Relaxed structures from a DFT study of the Cu vacancy on Al/Cu-terminated D513 Cu2Al3(11-20)

They can include metastable forms and reference structures, such as a clean host or a free molecule. Learned potentials proposed many of the starting structures, and made any amorphous part.

A slab (Al60Cu39), relaxed in r2SCAN with the first 40 atoms held:
99
Lattice="9.9833 -7.1044 0 9.9833 7.1044 0 0 0 23" pbc="T T F"
Al 6.74 -4.736 6.5
Cu 9.186 -4.736 6.5
Al 11.732 -4.736 6.5
Cu 5.789 -2.368 6.5
Al 8.235 -2.368 6.5
Cu 10.78 -2.368 6.5
Al 13.227 -2.368 6.5
Cu 15.772 -2.368 6.5
Al 0 0 6.5
Al 4.992 0 6.5
Al 9.983 0 6.5
Al 14.975 0 6.5
Cu 4.195 2.368 6.5
Al 6.74 2.368 6.5
Cu 9.186 2.368 6.5
Al 11.732 2.368 6.5
Cu 14.178 2.368 6.5
Al 8.235 4.736 6.5
Cu 10.78 4.736 6.5
Al 13.227 4.736 6.5
Cu 10.78 -5.92 8.551
Al 4.992 -3.552 8.551
Al 9.983 -3.552 8.551
Al 1.748 -1.184 8.551
Cu 4.195 -1.184 8.551
Al 6.74 -1.184 8.551
Cu 9.186 -1.184 8.551
Al 11.732 -1.184 8.551
Cu 14.178 -1.184 8.551
Al 16.723 -1.184 8.551
Al 3.243 1.184 8.551
Cu 5.789 1.184 8.551
Al 8.235 1.184 8.551
Cu 10.78 1.184 8.551
Al 13.227 1.184 8.551
Cu 15.772 1.184 8.551
Al 18.218 1.184 8.551
Al 4.992 3.552 8.551
Al 9.983 3.552 8.551
Cu 9.186 5.92 8.551
Al 9.985 -7.1 10.617
Al 6.754 -4.751 10.631
Cu 9.217 -4.719 10.638
Cu 5.757 -2.383 10.625
Cu 10.747 -2.382 10.645
Al 8.223 -2.348 10.629
Al 4.981 -0.002 10.62
Al 9.986 0.004 10.614
Al 14.977 -0.012 10.623
Al 6.758 2.342 10.648
Al 11.749 2.35 10.646
Cu 14.21 2.383 10.646
Cu 10.745 4.728 10.644
Al 11.754 -4.762 10.66
Cu 15.722 -2.407 10.687
Al 13.208 -2.349 10.652
Cu 4.238 2.395 10.686
Cu 9.223 2.388 10.653
Al 8.21 4.756 10.656
Al 13.213 4.772 10.665
Cu 10.732 -5.94 12.664
Al 4.985 -3.534 12.712
Al 9.947 -3.536 12.722
Al 6.758 -1.212 12.712
Cu 14.218 -1.174 12.688
Cu 4.236 -1.104 12.746
Cu 9.221 -1.137 12.667
Cu 5.744 1.145 12.667
Cu 10.743 1.157 12.666
Cu 15.726 1.172 12.662
Al 9.982 3.559 12.731
Cu 9.231 5.967 12.691
Al 1.759 -1.176 12.77
Al 11.738 -1.189 12.784
Al 16.738 -1.168 12.768
Al 8.217 1.205 12.803
Al 13.215 1.188 12.781
Al 18.2 1.202 12.769
Al 3.242 1.231 12.87
Al 4.921 3.488 12.868
Cu 9.223 -4.705 14.744
Al 11.692 -4.671 14.728
Cu 5.724 -2.393 14.736
Cu 15.727 -2.312 14.737
Cu 14.237 2.399 14.742
Al 6.726 -4.716 14.795
Cu 10.711 -2.363 14.759
Al 13.25 -2.395 14.805
Al 8.231 -2.347 14.793
Al 6.62 2.393 14.803
Cu 9.232 2.4 14.753
Al 11.712 2.395 14.794
Al 8.224 4.721 14.801
Cu 10.706 4.747 14.753
Al 13.231 4.746 14.803
Al 10.004 -7.075 14.918
Al 5.308 0.009 14.914
Al 9.991 0.018 14.902
Al 15.002 0.028 14.911

A slab (Al60Cu39), relaxed in r2SCAN with the first 40 atoms held:
99
Lattice="9.9833 -7.1044 0 9.9833 7.1044 0 0 0 23" pbc="T T F"
Al 6.74 -4.736 6.5
Cu 9.186 -4.736 6.5
Al 11.732 -4.736 6.5
Cu 5.789 -2.368 6.5
Al 8.235 -2.368 6.5
Cu 10.78 -2.368 6.5
Al 13.227 -2.368 6.5
Cu 15.772 -2.368 6.5
Al 0 0 6.5
Al 4.992 0 6.5
Al 9.983 0 6.5
Al 14.975 0 6.5
Cu 4.195 2.368 6.5
Al 6.74 2.368 6.5
Cu 9.186 2.368 6.5
Al 11.732 2.368 6.5
Cu 14.178 2.368 6.5
Al 8.235 4.736 6.5
Cu 10.78 4.736 6.5
Al 13.227 4.736 6.5
Cu 10.78 -5.92 8.551
Al 4.992 -3.552 8.551
Al 9.983 -3.552 8.551
Al 1.748 -1.184 8.551
Cu 4.195 -1.184 8.551
Al 6.74 -1.184 8.551
Cu 9.186 -1.184 8.551
Al 11.732 -1.184 8.551
Cu 14.178 -1.184 8.551
Al 16.723 -1.184 8.551
Al 3.243 1.184 8.551
Cu 5.789 1.184 8.551
Al 8.235 1.184 8.551
Cu 10.78 1.184 8.551
Al 13.227 1.184 8.551
Cu 15.772 1.184 8.551
Al 18.218 1.184 8.551
Al 4.992 3.552 8.551
Al 9.983 3.552 8.551
Cu 9.186 5.92 8.551
Al 6.758 -4.761 10.643
Al 11.75 -4.767 10.642
Cu 9.222 -4.72 10.632
Cu 5.755 -2.375 10.64
Cu 10.748 -2.391 10.632
Al 13.211 -2.353 10.628
Al 0.015 0.002 10.627
Al 9.979 -0.005 10.614
Al 14.989 0.004 10.607
Cu 4.229 2.38 10.624
Al 11.745 2.359 10.636
Cu 14.207 2.38 10.62
Cu 10.754 4.729 10.65
Al 8.223 4.753 10.641
Cu 15.739 -2.389 10.657
Al 8.215 -2.339 10.662
Al 4.995 0.005 10.684
Al 6.747 2.337 10.67
Cu 9.211 2.374 10.653
Al 13.217 4.775 10.673
Cu 14.216 -1.141 12.643
Cu 10.76 -5.957 12.709
Al 9.987 -3.566 12.716
Al 14.927 -3.56 12.729
Cu 9.238 -1.159 12.685
Al 11.741 -1.185 12.73
Cu 10.742 1.15 12.674
Cu 15.747 1.139 12.678
Al 3.241 1.191 12.73
Al 14.974 3.528 12.68
Al 10.003 3.555 12.723
Cu 9.229 5.945 12.679
Al 1.772 -1.185 12.801
Cu 4.266 -1.155 12.789
Al 6.749 -1.19 12.829
Al 16.735 -1.205 12.771
Cu 5.735 1.161 12.804
Al 8.23 1.171 12.776
Al 13.222 1.195 12.751
Al 18.223 1.183 12.752
Cu 9.25 -4.755 14.739
Cu 5.744 -2.523 14.674
Cu 10.725 -2.382 14.726
Cu 15.698 -2.388 14.744
Cu 14.266 2.343 14.733
Cu 9.308 2.383 14.747
Al 13.235 4.633 14.727
Al 6.753 -4.788 14.814
Al 11.694 -4.723 14.831
Al 8.252 -2.427 14.786
Al 13.215 -2.263 14.774
Al 11.751 2.332 14.807
Al 6.862 2.431 14.775
Cu 10.733 4.696 14.757
Al 8.265 4.756 14.819
Al 9.978 -0.01 14.915
Al 14.979 -0.014 14.903
Al 9.977 7.082 14.926
Al 4.34 2.307 15.064

A slab (Al60Cu39), relaxed in r2SCAN with the first 40 atoms held:
99
Lattice="9.9833 -7.1044 0 9.9833 7.1044 0 0 0 23" pbc="T T F"
Al 6.74 -4.736 6.5
Cu 9.186 -4.736 6.5
Al 11.732 -4.736 6.5
Cu 5.789 -2.368 6.5
Al 8.235 -2.368 6.5
Cu 10.78 -2.368 6.5
Al 13.227 -2.368 6.5
Cu 15.772 -2.368 6.5
Al 0 0 6.5
Al 4.992 0 6.5
Al 9.983 0 6.5
Al 14.975 0 6.5
Cu 4.195 2.368 6.5
Al 6.74 2.368 6.5
Cu 9.186 2.368 6.5
Al 11.732 2.368 6.5
Cu 14.178 2.368 6.5
Al 8.235 4.736 6.5
Cu 10.78 4.736 6.5
Al 13.227 4.736 6.5
Cu 10.78 -5.92 8.551
Al 4.992 -3.552 8.551
Al 9.983 -3.552 8.551
Al 1.748 -1.184 8.551
Cu 4.195 -1.184 8.551
Al 6.74 -1.184 8.551
Cu 9.186 -1.184 8.551
Al 11.732 -1.184 8.551
Cu 14.178 -1.184 8.551
Al 16.723 -1.184 8.551
Al 3.243 1.184 8.551
Cu 5.789 1.184 8.551
Al 8.235 1.184 8.551
Cu 10.78 1.184 8.551
Al 13.227 1.184 8.551
Cu 15.772 1.184 8.551
Al 18.218 1.184 8.551
Al 4.992 3.552 8.551
Al 9.983 3.552 8.551
Cu 9.186 5.92 8.551
Al 6.759 -4.758 10.644
Al 11.749 -4.755 10.643
Cu 9.221 -4.724 10.639
Cu 5.755 -2.372 10.645
Cu 10.742 -2.38 10.627
Cu 15.743 -2.388 10.643
Al 13.212 -2.347 10.644
Al 4.979 0.008 10.625
Al 9.957 0.005 10.628
Al 14.982 -0.004 10.62
Al 11.751 2.342 10.644
Cu 4.23 2.39 10.632
Cu 14.216 2.384 10.635
Cu 10.74 4.713 10.648
Al 9.982 7.093 10.631
Al 8.217 -2.339 10.654
Al 6.765 2.315 10.711
Cu 9.226 2.38 10.658
Al 8.217 4.745 10.659
Al 13.203 4.761 10.65
Cu 10.744 -5.949 12.675
Al 5.003 -3.551 12.709
Al 9.967 -3.545 12.71
Al 11.733 -1.181 12.731
Cu 14.212 -1.16 12.683
Cu 4.221 -1.144 12.68
Cu 9.226 -1.133 12.695
Cu 5.696 1.136 12.741
Cu 10.749 1.147 12.656
Cu 15.743 1.143 12.678
Al 9.98 3.532 12.732
Al 5.029 3.554 12.715
Cu 9.223 5.932 12.716
Al 1.755 -1.199 12.788
Al 6.757 -1.164 12.789
Al 16.731 -1.202 12.813
Al 3.226 1.22 12.765
Al 13.23 1.188 12.752
Al 18.214 1.177 12.763
Al 8.17 1.282 13.012
Cu 9.259 -4.734 14.741
Cu 10.709 -2.363 14.728
Cu 15.619 -2.354 14.748
Cu 14.278 2.397 14.732
Al 8.139 4.471 14.74
Al 6.76 -4.767 14.807
Al 11.722 -4.682 14.75
Cu 5.751 -2.45 14.755
Al 8.243 -2.387 14.804
Al 13.184 -2.243 14.85
Cu 9.441 2.383 14.797
Al 11.813 2.384 14.799
Cu 10.691 4.722 14.761
Al 13.245 4.739 14.805
Al 5.061 -0.127 14.923
Al 9.984 0.007 14.918
Al 14.955 0.03 14.916
Al 9.981 7.094 14.917
Al 4.527 2.41 15.048

A slab (Al60Cu39), relaxed in r2SCAN with the first 40 atoms held:
99
Lattice="9.9833 -7.1044 0 9.9833 7.1044 0 0 0 23" pbc="T T F"
Al 6.74 -4.736 6.5
Cu 9.186 -4.736 6.5
Al 11.732 -4.736 6.5
Cu 5.789 -2.368 6.5
Al 8.235 -2.368 6.5
Cu 10.78 -2.368 6.5
Al 13.227 -2.368 6.5
Cu 15.772 -2.368 6.5
Al 0 0 6.5
Al 4.992 0 6.5
Al 9.983 0 6.5
Al 14.975 0 6.5
Cu 4.195 2.368 6.5
Al 6.74 2.368 6.5
Cu 9.186 2.368 6.5
Al 11.732 2.368 6.5
Cu 14.178 2.368 6.5
Al 8.235 4.736 6.5
Cu 10.78 4.736 6.5
Al 13.227 4.736 6.5
Cu 10.78 -5.92 8.551
Al 4.992 -3.552 8.551
Al 9.983 -3.552 8.551
Al 1.748 -1.184 8.551
Cu 4.195 -1.184 8.551
Al 6.74 -1.184 8.551
Cu 9.186 -1.184 8.551
Al 11.732 -1.184 8.551
Cu 14.178 -1.184 8.551
Al 16.723 -1.184 8.551
Al 3.243 1.184 8.551
Cu 5.789 1.184 8.551
Al 8.235 1.184 8.551
Cu 10.78 1.184 8.551
Al 13.227 1.184 8.551
Cu 15.772 1.184 8.551
Al 18.218 1.184 8.551
Al 4.992 3.552 8.551
Al 9.983 3.552 8.551
Cu 9.186 5.92 8.551
Al 9.99 -7.093 10.627
Al 6.76 -4.756 10.641
Cu 9.224 -4.715 10.645
Al 11.748 -4.748 10.648
Cu 5.746 -2.379 10.625
Cu 15.732 -2.39 10.641
Al 8.215 -2.346 10.631
Al 4.978 0.008 10.623
Al 10.022 -0.007 10.627
Al 14.976 -0.011 10.623
Al 6.754 2.343 10.649
Cu 4.225 2.391 10.647
Cu 9.224 2.381 10.633
Cu 14.212 2.375 10.646
Cu 10.747 4.721 10.64
Al 8.22 4.758 10.643
Al 13.204 4.76 10.65
Cu 10.74 -2.384 10.662
Al 13.197 -2.324 10.71
Al 11.753 2.335 10.661
Cu 10.744 -5.932 12.708
Al 9.954 -3.533 12.733
Al 6.731 -1.202 12.727
Cu 14.259 -1.16 12.731
Cu 4.214 -1.127 12.689
Cu 9.205 -1.142 12.657
Cu 10.746 1.132 12.684
Cu 5.761 1.156 12.69
Al 8.244 1.172 12.745
Cu 15.729 1.157 12.651
Al 4.978 3.541 12.736
Al 9.987 3.549 12.715
Al 14.948 3.553 12.71
Cu 9.232 5.958 12.674
Al 1.756 -1.172 12.771
Al 16.747 -1.206 12.759
Al 13.212 1.134 12.788
Al 3.238 1.242 12.812
Al 18.194 1.192 12.776
Al 11.786 -1.291 13.003
Cu 5.676 -2.391 14.727
Cu 15.731 -2.407 14.707
Al 6.816 2.413 14.721
Cu 9.286 2.382 14.734
Cu 14.222 2.376 14.736
Cu 10.716 4.732 14.741
Al 6.686 -4.74 14.793
Cu 9.166 -4.717 14.76
Al 11.61 -4.577 14.781
Al 8.123 -2.362 14.807
Cu 10.491 -2.381 14.788
Al 11.733 2.373 14.793
Al 13.212 4.738 14.801
Al 8.257 4.753 14.808
Al 9.972 -7.086 14.915
Al 5.083 -0.016 14.885
Al 9.989 0.003 14.913
Al 15.037 -0.012 14.895
Al 4.227 2.565 15.166

A slab (Al60Cu39), relaxed in r2SCAN with the first 40 atoms held:
99
Lattice="9.9833 -7.1044 0 9.9833 7.1044 0 0 0 23" pbc="T T F"
Al 6.74 -4.736 6.5
Cu 9.186 -4.736 6.5
Al 11.732 -4.736 6.5
Cu 5.789 -2.368 6.5
Al 8.235 -2.368 6.5
Cu 10.78 -2.368 6.5
Al 13.227 -2.368 6.5
Cu 15.772 -2.368 6.5
Al 0 0 6.5
Al 4.992 0 6.5
Al 9.983 0 6.5
Al 14.975 0 6.5
Cu 4.195 2.368 6.5
Al 6.74 2.368 6.5
Cu 9.186 2.368 6.5
Al 11.732 2.368 6.5
Cu 14.178 2.368 6.5
Al 8.235 4.736 6.5
Cu 10.78 4.736 6.5
Al 13.227 4.736 6.5
Cu 10.78 -5.92 8.551
Al 4.992 -3.552 8.551
Al 9.983 -3.552 8.551
Al 1.748 -1.184 8.551
Cu 4.195 -1.184 8.551
Al 6.74 -1.184 8.551
Cu 9.186 -1.184 8.551
Al 11.732 -1.184 8.551
Cu 14.178 -1.184 8.551
Al 16.723 -1.184 8.551
Al 3.243 1.184 8.551
Cu 5.789 1.184 8.551
Al 8.235 1.184 8.551
Cu 10.78 1.184 8.551
Al 13.227 1.184 8.551
Cu 15.772 1.184 8.551
Al 18.218 1.184 8.551
Al 4.992 3.552 8.551
Al 9.983 3.552 8.551
Cu 9.186 5.92 8.551
Al 9.983 -7.094 10.628
Al 6.76 -4.76 10.642
Cu 9.223 -4.711 10.643
Al 11.744 -4.735 10.636
Cu 5.748 -2.375 10.624
Cu 15.74 -2.395 10.626
Al 8.217 -2.341 10.633
Al 4.981 0.014 10.619
Al 10 -0.003 10.629
Al 14.98 -0.016 10.625
Al 11.75 2.338 10.646
Cu 4.223 2.399 10.637
Cu 14.212 2.369 10.64
Al 8.221 4.742 10.642
Cu 10.746 4.723 10.636
Cu 10.742 -2.375 10.659
Al 13.204 -2.31 10.723
Al 6.755 2.327 10.677
Cu 9.221 2.377 10.655
Al 13.205 4.761 10.651
Cu 10.735 -5.928 12.703
Al 9.958 -3.524 12.727
Al 6.738 -1.196 12.718
Al 16.752 -1.202 12.735
Cu 4.22 -1.12 12.684
Cu 9.21 -1.13 12.659
Cu 5.708 1.139 12.717
Cu 10.739 1.133 12.672
Cu 15.74 1.145 12.664
Al 4.989 3.548 12.727
Al 10.02 3.546 12.717
Al 14.966 3.556 12.691
Cu 9.231 5.951 12.679
Al 1.759 -1.169 12.764
Cu 14.274 -1.156 12.763
Al 3.214 1.235 12.757
Al 13.21 1.156 12.77
Al 18.204 1.204 12.77
Al 8.204 1.204 12.886
Al 11.791 -1.277 13.011
Cu 6.804 2.634 14.429
Al 11.691 -4.527 14.732
Cu 5.697 -2.434 14.726
Cu 14.22 2.457 14.735
Al 8.282 4.66 14.745
Cu 10.735 4.749 14.742
Al 6.713 -4.751 14.796
Cu 9.215 -4.721 14.758
Al 8.137 -2.365 14.803
Cu 10.505 -2.375 14.787
Cu 9.333 2.395 14.759
Al 11.75 2.393 14.792
Al 13.222 4.774 14.795
Al 9.976 -7.089 14.919
Al 5.175 -0.099 14.912
Al 9.995 0.009 14.917
Al 14.892 0.148 14.917
Al 15.556 -2.327 15.049
Al 4.337 2.349 15.116

A slab (Al60Cu39), relaxed in r2SCAN with the first 40 atoms held:
99
Lattice="9.9833 -7.1044 0 9.9833 7.1044 0 0 0 23" pbc="T T F"
Al 6.74 -4.736 6.5
Cu 9.186 -4.736 6.5
Al 11.732 -4.736 6.5
Cu 5.789 -2.368 6.5
Al 8.235 -2.368 6.5
Cu 10.78 -2.368 6.5
Al 13.227 -2.368 6.5
Cu 15.772 -2.368 6.5
Al 0 0 6.5
Al 4.992 0 6.5
Al 9.983 0 6.5
Al 14.975 0 6.5
Cu 4.195 2.368 6.5
Al 6.74 2.368 6.5
Cu 9.186 2.368 6.5
Al 11.732 2.368 6.5
Cu 14.178 2.368 6.5
Al 8.235 4.736 6.5
Cu 10.78 4.736 6.5
Al 13.227 4.736 6.5
Cu 10.78 -5.92 8.551
Al 4.992 -3.552 8.551
Al 9.983 -3.552 8.551
Al 1.748 -1.184 8.551
Cu 4.195 -1.184 8.551
Al 6.74 -1.184 8.551
Cu 9.186 -1.184 8.551
Al 11.732 -1.184 8.551
Cu 14.178 -1.184 8.551
Al 16.723 -1.184 8.551
Al 3.243 1.184 8.551
Cu 5.789 1.184 8.551
Al 8.235 1.184 8.551
Cu 10.78 1.184 8.551
Al 13.227 1.184 8.551
Cu 15.772 1.184 8.551
Al 18.218 1.184 8.551
Al 4.992 3.552 8.551
Al 9.983 3.552 8.551
Cu 9.186 5.92 8.551
Al 11.754 -4.758 10.646
Cu 9.221 -4.733 10.631
Cu 5.761 -2.383 10.646
Al 8.221 -2.357 10.639
Cu 10.748 -2.388 10.645
Al 13.212 -2.344 10.632
Al 5.006 0.018 10.63
Al 9.967 -0.001 10.619
Al 14.994 -0.006 10.617
Al 11.751 2.345 10.628
Cu 14.214 2.384 10.619
Cu 10.75 4.713 10.642
Al 13.214 4.752 10.636
Al 9.983 7.092 10.617
Al 6.756 -4.788 10.667
Cu 15.731 -2.4 10.683
Al 6.763 2.336 10.702
Cu 4.241 2.4 10.662
Cu 9.225 2.38 10.655
Al 8.213 4.759 10.665
Cu 10.742 -5.974 12.677
Al 9.963 -3.57 12.709
Cu 4.251 -1.161 12.659
Cu 9.233 -1.16 12.676
Cu 14.229 -1.153 12.664
Cu 10.757 1.148 12.652
Cu 15.752 1.062 12.735
Al 13.23 1.196 12.71
Al 10.006 3.539 12.732
Al 15.003 3.517 12.701
Cu 9.251 5.931 12.671
Al 14.934 -3.51 12.816
Al 1.787 -1.199 12.774
Al 6.767 -1.204 12.777
Al 11.748 -1.195 12.756
Cu 5.724 1.147 12.755
Al 18.213 1.136 12.752
Al 3.23 1.197 12.77
Al 8.229 1.19 12.896
Al 16.733 -1.349 12.964
Cu 6.893 2.86 14.215
Cu 9.253 -4.766 14.735
Cu 5.775 -2.482 14.747
Cu 10.735 -2.387 14.719
Cu 14.275 2.383 14.722
Cu 10.813 4.705 14.746
Al 11.709 -4.701 14.751
Al 8.264 -2.423 14.793
Al 13.303 -2.282 14.821
Al 11.789 2.346 14.782
Al 16.741 2.286 14.804
Cu 9.363 2.389 14.776
Al 8.377 4.693 14.844
Al 13.283 4.704 14.784
Al 5.055 -0.169 14.917
Al 10.006 -0.009 14.903
Al 14.752 -0.006 14.909
Al 9.983 7.07 14.912
Al 4.448 2.344 15.082

A slab (Al60Cu39), relaxed in r2SCAN with the first 40 atoms held:
99
Lattice="9.9833 -7.1044 0 9.9833 7.1044 0 0 0 23" pbc="T T F"
Al 6.74 -4.736 6.5
Cu 9.186 -4.736 6.5
Al 11.732 -4.736 6.5
Cu 5.789 -2.368 6.5
Al 8.235 -2.368 6.5
Cu 10.78 -2.368 6.5
Al 13.227 -2.368 6.5
Cu 15.772 -2.368 6.5
Al 0 0 6.5
Al 4.992 0 6.5
Al 9.983 0 6.5
Al 14.975 0 6.5
Cu 4.195 2.368 6.5
Al 6.74 2.368 6.5
Cu 9.186 2.368 6.5
Al 11.732 2.368 6.5
Cu 14.178 2.368 6.5
Al 8.235 4.736 6.5
Cu 10.78 4.736 6.5
Al 13.227 4.736 6.5
Cu 10.78 -5.92 8.551
Al 4.992 -3.552 8.551
Al 9.983 -3.552 8.551
Al 1.748 -1.184 8.551
Cu 4.195 -1.184 8.551
Al 6.74 -1.184 8.551
Cu 9.186 -1.184 8.551
Al 11.732 -1.184 8.551
Cu 14.178 -1.184 8.551
Al 16.723 -1.184 8.551
Al 3.243 1.184 8.551
Cu 5.789 1.184 8.551
Al 8.235 1.184 8.551
Cu 10.78 1.184 8.551
Al 13.227 1.184 8.551
Cu 15.772 1.184 8.551
Al 18.218 1.184 8.551
Al 4.992 3.552 8.551
Al 9.983 3.552 8.551
Cu 9.186 5.92 8.551
Al 6.754 -4.75 10.618
Cu 9.216 -4.723 10.629
Cu 5.755 -2.378 10.595
Al 8.229 -2.359 10.607
Cu 10.753 -2.385 10.637
Al 4.955 0.006 10.625
Al 9.975 0.004 10.615
Al 14.967 -0.016 10.632
Al 19.953 -0.003 10.624
Al 11.748 2.355 10.632
Cu 14.209 2.387 10.643
Cu 10.748 4.734 10.64
Al 11.754 -4.767 10.662
Cu 15.723 -2.401 10.687
Al 13.21 -2.343 10.66
Al 6.765 2.339 10.656
Cu 4.243 2.411 10.698
Cu 9.226 2.388 10.661
Al 8.211 4.753 10.659
Al 13.213 4.788 10.688
Al 6.759 -1.213 12.617
Cu 15.727 1.201 12.633
Cu 10.702 -5.94 12.66
Al 4.99 -3.493 12.695
Al 9.935 -3.543 12.711
Cu 14.204 -1.189 12.731
Cu 9.215 -1.141 12.655
Cu 5.716 1.147 12.656
Cu 10.74 1.153 12.664
Al 10.041 3.559 12.723
Cu 9.21 5.959 12.716
Al 11.719 -1.176 12.77
Al 16.713 -1.174 12.786
Al 1.767 -1.133 12.771
Cu 4.246 -1.039 12.8
Al 13.217 1.199 12.758
Al 18.178 1.205 12.768
Al 8.203 1.209 12.872
Al 3.223 1.318 12.911
Al 5.034 3.506 12.884
Cu 6.802 2.534 14.494
Al 13.124 -2.588 14.65
Cu 9.152 -4.689 14.739
Cu 10.647 -2.386 14.74
Cu 5.712 -2.307 14.706
Cu 14.234 2.45 14.721
Al 8.309 4.598 14.745
Cu 10.755 4.761 14.744
Al 11.573 -4.754 14.806
Al 6.701 -4.653 14.765
Al 8.191 -2.295 14.781
Cu 9.357 2.366 14.75
Al 11.763 2.407 14.8
Al 13.233 4.768 14.773
Al 9.965 -7.084 14.928
Al 10.001 -0.006 14.908
Al 5.812 0.13 14.925
Al 14.983 0.133 14.861
Al 15.67 -2.366 15.196

A slab (Al60Cu39), relaxed in r2SCAN with the first 40 atoms held:
99
Lattice="9.9833 -7.1044 0 9.9833 7.1044 0 0 0 23" pbc="T T F"
Al 6.74 -4.736 6.5
Cu 9.186 -4.736 6.5
Al 11.732 -4.736 6.5
Cu 5.789 -2.368 6.5
Al 8.235 -2.368 6.5
Cu 10.78 -2.368 6.5
Al 13.227 -2.368 6.5
Cu 15.772 -2.368 6.5
Al 0 0 6.5
Al 4.992 0 6.5
Al 9.983 0 6.5
Al 14.975 0 6.5
Cu 4.195 2.368 6.5
Al 6.74 2.368 6.5
Cu 9.186 2.368 6.5
Al 11.732 2.368 6.5
Cu 14.178 2.368 6.5
Al 8.235 4.736 6.5
Cu 10.78 4.736 6.5
Al 13.227 4.736 6.5
Cu 10.78 -5.92 8.551
Al 4.992 -3.552 8.551
Al 9.983 -3.552 8.551
Al 1.748 -1.184 8.551
Cu 4.195 -1.184 8.551
Al 6.74 -1.184 8.551
Cu 9.186 -1.184 8.551
Al 11.732 -1.184 8.551
Cu 14.178 -1.184 8.551
Al 16.723 -1.184 8.551
Al 3.243 1.184 8.551
Cu 5.789 1.184 8.551
Al 8.235 1.184 8.551
Cu 10.78 1.184 8.551
Al 13.227 1.184 8.551
Cu 15.772 1.184 8.551
Al 18.218 1.184 8.551
Al 4.992 3.552 8.551
Al 9.983 3.552 8.551
Cu 9.186 5.92 8.551
Al 9.981 -7.093 10.624
Al 6.758 -4.757 10.647
Cu 5.755 -2.383 10.648
Al 13.208 -2.363 10.637
Al 4.974 0.002 10.626
Al 9.989 -0.006 10.617
Al 14.975 -0.01 10.621
Cu 4.229 2.375 10.647
Cu 9.228 2.379 10.616
Al 11.755 2.36 10.636
Cu 10.749 4.736 10.64
Al 8.212 4.75 10.631
Al 11.757 -4.785 10.688
Cu 9.234 -4.707 10.66
Cu 10.745 -2.401 10.652
Cu 15.729 -2.398 10.663
Al 8.224 -2.346 10.658
Al 6.755 2.342 10.652
Cu 14.213 2.387 10.65
Al 13.21 4.772 10.662
Cu 9.219 5.933 12.642
Cu 10.712 -5.97 12.737
Al 4.988 -3.549 12.73
Al 11.741 -1.19 12.743
Cu 14.224 -1.175 12.69
Cu 4.245 -1.133 12.695
Cu 9.229 -1.15 12.677
Cu 5.777 1.13 12.678
Cu 15.728 1.139 12.679
Al 8.254 1.182 12.704
Cu 10.76 1.154 12.675
Al 18.197 1.193 12.743
Al 4.933 3.509 12.747
Al 10.003 3.557 12.7
Al 10.081 -3.562 12.787
Al 1.763 -1.165 12.794
Al 6.769 -1.214 12.788
Al 16.737 -1.201 12.777
Al 13.225 1.184 12.781
Al 3.22 1.236 12.883
Cu 9.224 -4.761 14.686
Cu 15.698 -2.418 14.748
Cu 10.685 -2.258 14.742
Al 6.83 2.357 14.711
Cu 9.289 2.396 14.713
Cu 10.725 4.716 14.741
Al 6.743 -4.763 14.807
Cu 5.734 -2.406 14.763
Al 8.257 -2.437 14.806
Al 11.744 2.383 14.796
Cu 14.252 2.384 14.753
Al 8.256 4.727 14.789
Al 13.241 4.729 14.807
Al 13.157 -2.201 14.858
Al 5.046 -0.031 14.908
Al 9.935 0.035 14.915
Al 14.985 -0.001 14.916
Al 19.879 -0.022 14.888
Al 4.209 2.446 15.15

A slab (Al60Cu39), relaxed in r2SCAN with the first 40 atoms held:
99
Lattice="9.9833 -7.1044 0 9.9833 7.1044 0 0 0 23" pbc="T T F"
Al 6.74 -4.736 6.5
Cu 9.186 -4.736 6.5
Al 11.732 -4.736 6.5
Cu 5.789 -2.368 6.5
Al 8.235 -2.368 6.5
Cu 10.78 -2.368 6.5
Al 13.227 -2.368 6.5
Cu 15.772 -2.368 6.5
Al 0 0 6.5
Al 4.992 0 6.5
Al 9.983 0 6.5
Al 14.975 0 6.5
Cu 4.195 2.368 6.5
Al 6.74 2.368 6.5
Cu 9.186 2.368 6.5
Al 11.732 2.368 6.5
Cu 14.178 2.368 6.5
Al 8.235 4.736 6.5
Cu 10.78 4.736 6.5
Al 13.227 4.736 6.5
Cu 10.78 -5.92 8.551
Al 4.992 -3.552 8.551
Al 9.983 -3.552 8.551
Al 1.748 -1.184 8.551
Cu 4.195 -1.184 8.551
Al 6.74 -1.184 8.551
Cu 9.186 -1.184 8.551
Al 11.732 -1.184 8.551
Cu 14.178 -1.184 8.551
Al 16.723 -1.184 8.551
Al 3.243 1.184 8.551
Cu 5.789 1.184 8.551
Al 8.235 1.184 8.551
Cu 10.78 1.184 8.551
Al 13.227 1.184 8.551
Cu 15.772 1.184 8.551
Al 18.218 1.184 8.551
Al 4.992 3.552 8.551
Al 9.983 3.552 8.551
Cu 9.186 5.92 8.551
Al 9.98 -7.081 10.64
Al 11.733 -4.811 10.589
Al 6.759 -4.747 10.632
Cu 5.756 -2.382 10.634
Al 8.231 -2.341 10.631
Al 13.225 -2.294 10.589
Al 4.96 0.009 10.618
Al 10.015 -0.009 10.618
Al 14.979 -0.024 10.64
Al 6.745 2.341 10.631
Cu 9.219 2.382 10.634
Cu 14.215 2.373 10.645
Al 8.216 4.747 10.632
Cu 10.744 4.732 10.645
Cu 9.21 -4.7 10.664
Cu 10.758 -2.406 10.703
Cu 15.748 -2.405 10.665
Al 11.747 2.337 10.662
Cu 4.217 2.405 10.702
Al 13.212 4.768 10.663
Cu 12.479 -3.551 12.638
Cu 10.769 -5.89 12.701
Al 4.997 -3.546 12.716
Al 6.766 -1.217 12.749
Cu 14.189 -1.215 12.699
Cu 4.24 -1.128 12.708
Cu 9.217 -1.122 12.655
Cu 5.759 1.122 12.656
Cu 10.735 1.128 12.706
Cu 15.733 1.174 12.659
Al 9.977 3.545 12.717
Cu 9.226 5.93 12.659
Al 9.913 -3.487 12.837
Al 1.757 -1.152 12.761
Al 16.734 -1.176 12.755
Al 8.21 1.216 12.751
Al 13.218 1.152 12.759
Al 18.208 1.176 12.754
Al 5.06 3.486 12.838
Al 11.693 -1.191 13.017
Al 3.282 1.192 13.011
Cu 9.159 -4.78 14.747
Cu 5.739 -2.4 14.736
Cu 15.799 -2.325 14.747
Cu 9.236 2.399 14.736
Cu 14.235 2.365 14.728
Cu 10.723 4.739 14.728
Al 6.721 -4.718 14.792
Al 8.344 -2.357 14.814
Al 6.631 2.358 14.814
Al 11.715 2.371 14.779
Al 8.254 4.718 14.793
Al 13.243 4.731 14.779
Al 9.987 -7.095 14.892
Al 11.57 -4.524 14.864
Al 13.387 -2.579 14.865
Al 5.239 0.01 14.904
Al 9.741 -0.011 14.904
Al 14.969 -0.01 14.891
